Relaxed surfaces of Co3Al3Si (R-3m)

Miller indices refer to the conventional cell with roughly a = 7.9 Å, c = 5.0 Å. A slab's termination, or an adsorbate's site, needn't be the most stable one. Unless it was free, the lattice is the bulk crystal's, which may come from another functional.

A (10-11) slab (9 Al, 9 Co and 3 Si atoms, net moment 3.7 μB), relaxed in r2SCAN with the first 7 atoms held:
21
Lattice="4.8044 0 0 -1.565 4.5424 0 0 0 23.963" pbc="T T F"
Al 3.239 1.174 10.987
Al 0.055 3.445 10.987
Co 2.457 3.445 10.987
Al 0.055 0.077 12.976
Co 2.457 0.077 12.976
Co -0.728 2.348 12.976
Si 1.674 2.348 12.976
Al 3.102 1.146 6.909
Al 0.073 3.307 6.909
Co 0.71 0.995 7.245
Al 1.607 2.254 9.025
Co 3.995 2.298 8.991
Co 0.872 4.526 8.991
Si 0.015 0.021 9.12
Co 0.901 1.264 14.873
Al 3.308 1.233 14.993
Al 0.088 3.529 14.993
Si 0.072 0.101 16.859
Al 1.811 2.54 16.898
Co 2.416 0.224 16.976
Co -0.575 2.357 16.976

A (11-20) slab (9 Al, 9 Co and 3 Si atoms, net moment 4.4 μB), relaxed in r2SCAN with the first 7 atoms held:
21
Lattice="4.8044 0 0 1.6745 4.6185 0 0 0 23.7991" pbc="T T F"
Si 0 0 10.922
Co 2.402 0 10.922
Al 3.239 2.309 10.922
Al 1.62 1.155 12.877
Co 4.022 1.155 12.877
Co 2.457 3.464 12.877
Al 4.859 3.464 12.877
Al 0 0 6.943
Co 0.837 2.309 7
Si 3.239 2.309 7.077
Al 1.642 1.153 8.912
Al 4.837 3.465 8.912
Co 4.032 1.124 9.001
Co 2.447 3.495 9.001
Co 0.837 2.309 14.781
Si 3.239 2.309 14.829
Al 0 0 14.855
Co 4.046 1.265 16.701
Co 2.433 3.354 16.701
Al 1.619 1.075 16.869
Al 4.86 3.544 16.869

A (01-12) slab (15 Al, 15 Co and 5 Si atoms, net moment 6.5 μB), relaxed in r2SCAN:
35
Lattice="4.8044 0 0 0 7.8233 0 0 0 25.5664" pbc="T T F"
Al 4.376 6.156 7.054
Co 1.978 5.661 7.235
Co 4.19 3.974 8.123
Al 1.582 7.809 8.093
Si 1.714 3.75 8.302
Al 3.272 1.963 9.245
Co 0.854 1.908 9.348
Al 3.117 5.781 9.377
Co 0.711 5.939 9.439
Co 2.428 0.021 10.438
Si 4.79 0.019 10.452
Al 0.036 3.906 10.469
Al 1.645 1.968 11.61
Co 4.04 1.955 11.642
Co 3.996 5.865 11.648
Al 1.6 5.908 11.653
Al 3.239 0.006 12.783
Co 0.837 3.912 12.783
Si 3.239 3.91 12.783
Co 2.439 1.955 13.924
Al 0.075 5.908 13.913
Co 2.483 5.865 13.919
Al 0.03 1.968 13.957
Si 1.689 0.019 15.115
Co 4.051 0.021 15.128
Al 1.639 3.906 15.098
Co 0.963 5.939 16.127
Co 0.82 1.908 16.218
Al 3.362 5.781 16.189
Al 3.207 1.963 16.321
Si 4.764 3.75 17.264
Co 2.289 3.974 17.443
Al 0.092 7.809 17.473
Co 4.501 5.661 18.332
Al 2.102 6.156 18.512

A (11-23) slab (21 Al, 21 Co and 7 Si atoms, net moment 6.1 μB), relaxed in r2SCAN with the first 21 atoms held:
49
Lattice="4.8044 0 0 1.565 11.9599 0 0 0 25.3491" pbc="T T F"
Al 4.804 3.838 10.786
Al 3.185 9.818 10.786
Co 5.587 9.818 10.786
Al 1.62 1.696 11.542
Co 4.022 1.696 11.542
Co 2.402 7.676 11.542
Si 4.804 7.676 11.542
Al 1.62 5.534 12.297
Co 4.022 5.534 12.297
Al 4.804 11.514 12.297
Co 0.837 3.392 13.052
Si 3.239 3.392 13.052
Al 1.62 9.372 13.052
Co 4.022 9.372 13.052
Co 2.457 1.25 13.807
Al 4.859 1.25 13.807
Al 3.239 7.23 13.807
Co 2.457 5.088 14.563
Al 4.859 5.088 14.563
Si 3.239 11.068 14.563
Co 5.642 11.068 14.563
Al 4.388 2.287 6.992
Co 1.991 2.742 7.269
Al 1.633 0.447 7.657
Al 4.7 10.209 8.439
Co 4.183 4.234 8.469
Si 1.703 4.414 8.69
Co 2.301 10.419 8.703
Al 1.574 8.156 9.206
Al 3.124 2.217 9.341
Co 0.725 2.031 9.356
Co 2.448 0.007 10.028
Al 3.25 6.004 9.961
Si 0.003 0.004 10.122
Co 0.828 6.023 10.075
Al 1.681 2.975 15.33
Co 2.439 8.972 15.307
Al 4.837 8.912 15.39
Co 0.967 0.795 15.96
Al 3.368 0.892 16.043
Si 1.575 6.865 15.958
Co 3.942 6.77 16.096
Co 0.934 4.765 16.803
Al 3.311 4.604 16.865
Al 1.685 10.636 16.888
Si 4.847 2.661 17.455
Co 2.366 2.454 17.628
Al 2.086 0.091 18.242
Co 4.479 0.597 18.178
